Relaxed structures: Fm-3m KBr(100) on Pm-3m Ca3PN(100)

2 cells of KBr(100) on 2 of Ca3PN(100), with [011] along [001]; the film is strained by +1.5% and +1.5% in the plane and −0.1% along its normal. The learned potential PET-MAD placed the film on the substrate, for up to three pairs of terminations. DFT then relaxed up to 6 Å on each side of the interface, with the rest of the substrate held and the rest of the film rigid, and the same atoms of each slab alone.

The interface (12 Br, 30 Ca, 12 K, 10 N and 10 P atoms), relaxed in r2SCAN+rVV10:
74
Lattice="0 4.6974 0 -9.3948 0 0 0 0 56" pbc="T T F"
Ca -3.041 4.697 6.841
N -2.438 2.343 6.935
Ca -0.342 2.348 7.304
P -9.216 0.001 9.111
Ca -6.713 2.347 9.126
Ca -3.012 2.346 9.131
P -4.734 4.694 9.414
Ca -0.01 2.345 11.219
N -7.024 2.346 11.39
N -2.355 2.347 11.435
Ca -7.08 4.695 11.416
Ca -2.278 4.695 11.397
Ca -4.696 2.343 11.7
P -4.697 0 13.771
P 0 0 13.771
Ca -7.046 2.349 13.771
Ca -2.349 2.349 13.771
Ca -7.046 0 16.12
Ca -2.349 0 16.12
N -7.046 2.349 16.12
Ca -4.697 2.349 16.12
N -2.349 2.349 16.12
Ca 0 2.349 16.12
P -4.697 0 18.468
P 0 0 18.468
Ca -7.046 2.349 18.468
Ca -2.349 2.349 18.468
Ca -7.046 0 20.817
Ca -2.349 0 20.817
N -7.046 2.349 20.817
Ca -4.697 2.349 20.817
N -2.349 2.349 20.817
Ca 0 2.349 20.817
P -4.697 0 23.166
P 0 0 23.166
Ca -7.046 2.349 23.166
Ca -2.349 2.349 23.166
Ca -0.002 2.349 25.262
Ca -6.995 0.001 25.549
Ca -2.398 0.001 25.521
N -7.065 2.35 25.53
N -2.329 2.35 25.557
Ca -4.716 2.35 25.732
P -0.038 0.003 27.559
Ca -7.639 2.354 27.849
Ca -2.022 2.351 27.799
P -4.561 4.695 27.828
Ca -4.998 2.344 29.713
Ca -7.794 0.006 30.103
N -7.111 2.354 30.116
Br -4.335 0.039 32.412
K -1.943 2.381 32.666
K -6.835 2.371 32.827
Br -9.129 0.025 32.853
K -4.405 0.041 35.931
Br -2.075 2.39 35.955
K -9.108 0.041 36.062
Br -6.741 2.39 36.059
Br -9.11 0.045 39.272
Br -4.412 0.045 39.272
K -6.761 2.394 39.272
K -2.063 2.394 39.272
K -9.11 0.045 42.543
K -4.412 0.045 42.543
Br -6.761 2.394 42.543
Br -2.063 2.394 42.543
Br -9.115 0.044 45.808
Br -4.418 0.044 45.808
K -6.749 2.402 45.821
K -2.052 2.402 45.821
K -9.109 0.045 49.068
K -4.411 0.045 49.068
Br -6.761 2.392 49.086
Br -2.063 2.392 49.086

The strained slab of Fm-3m KBr(100) alone (12 Br and 12 K atoms), relaxed in r2SCAN+rVV10:
24
Lattice="0 4.6974 0 -9.3948 0 0 0 0 30.24" pbc="T T F"
Br -9.124 0.051 6.941
Br -4.423 0.054 6.944
K -6.769 2.399 6.969
K -2.078 2.395 6.971
K -9.117 0.034 10.204
K -4.416 0.035 10.207
Br -6.764 2.39 10.22
Br -2.068 2.388 10.223
Br -9.116 0.057 13.485
Br -4.418 0.057 13.485
K -6.767 2.406 13.485
K -2.07 2.406 13.485
K -9.116 0.057 16.756
K -4.418 0.057 16.756
Br -6.767 2.406 16.756
Br -2.07 2.406 16.756
Br -9.121 0.056 20.021
Br -4.424 0.056 20.021
K -6.755 2.414 20.034
K -2.058 2.414 20.034
K -9.115 0.057 23.281
K -4.417 0.057 23.281
Br -6.767 2.404 23.299
Br -2.07 2.404 23.299

The interface (12 Br, 30 Ca, 12 K, 10 N and 10 P atoms), relaxed in r2SCAN+rVV10:
74
Lattice="0 4.6974 0 -9.3948 0 0 0 0 56" pbc="T T F"
Ca -1.992 2.349 6.749
P -0.387 4.691 7.113
Ca -7.16 4.694 8.392
Ca -9.29 2.343 8.87
N -6.971 2.348 9.039
N -2.506 2.345 9.004
Ca -2.227 4.695 9.271
Ca -4.748 2.348 9.602
Ca -7.264 2.348 11.347
Ca -2.212 2.346 11.445
P -4.595 0.002 11.524
P -0.056 0.003 11.551
Ca -7.046 0 13.749
Ca -2.349 0 13.749
N -7.046 2.349 13.749
Ca -4.697 2.349 13.749
N -2.349 2.349 13.749
Ca 0 2.349 13.749
P -4.697 0 16.098
P 0 0 16.098
Ca -7.046 2.349 16.098
Ca -2.349 2.349 16.098
Ca -7.046 0 18.447
Ca -2.349 0 18.447
N -7.046 2.349 18.447
Ca -4.697 2.349 18.447
N -2.349 2.349 18.447
Ca 0 2.349 18.447
P -4.697 0 20.796
P 0 0 20.796
Ca -7.046 2.349 20.796
Ca -2.349 2.349 20.796
Ca -7.046 0 23.144
Ca -2.349 0 23.144
N -7.046 2.349 23.144
Ca -4.697 2.349 23.144
N -2.349 2.349 23.144
Ca 0 2.349 23.144
P -4.74 0 25.407
P -9.306 0 25.462
Ca -6.945 2.349 25.458
Ca -2.546 2.349 25.514
Ca -0.063 2.349 27.449
Ca -6.914 0 27.621
N -2.33 2.349 27.788
N -7.179 2.349 27.912
Ca -4.641 2.349 28.065
Ca -2.552 0 28.181
P -5.097 0 29.792
Ca -6.773 2.349 30.194
Br -0.095 2.35 31.638
K -3.414 0.003 32.37
K -7.758 0.001 32.996
Br -5.609 2.351 33.177
Br -3.282 0.002 36.117
Br -8.105 0.003 36.219
K -1.019 2.351 36.189
K -5.657 2.351 36.26
K -8.055 0.003 39.459
K -3.357 0.003 39.459
Br -5.706 2.352 39.459
Br -1.009 2.352 39.459
Br -8.055 0.003 42.73
Br -3.357 0.003 42.73
K -5.706 2.352 42.73
K -1.009 2.352 42.73
K -8.043 0.011 46.007
K -3.346 0.011 46.007
Br -5.712 2.35 45.995
Br -1.014 2.35 45.995
Br -8.055 0.001 49.272
Br -3.358 0.001 49.272
K -5.705 2.351 49.254
K -1.008 2.351 49.254
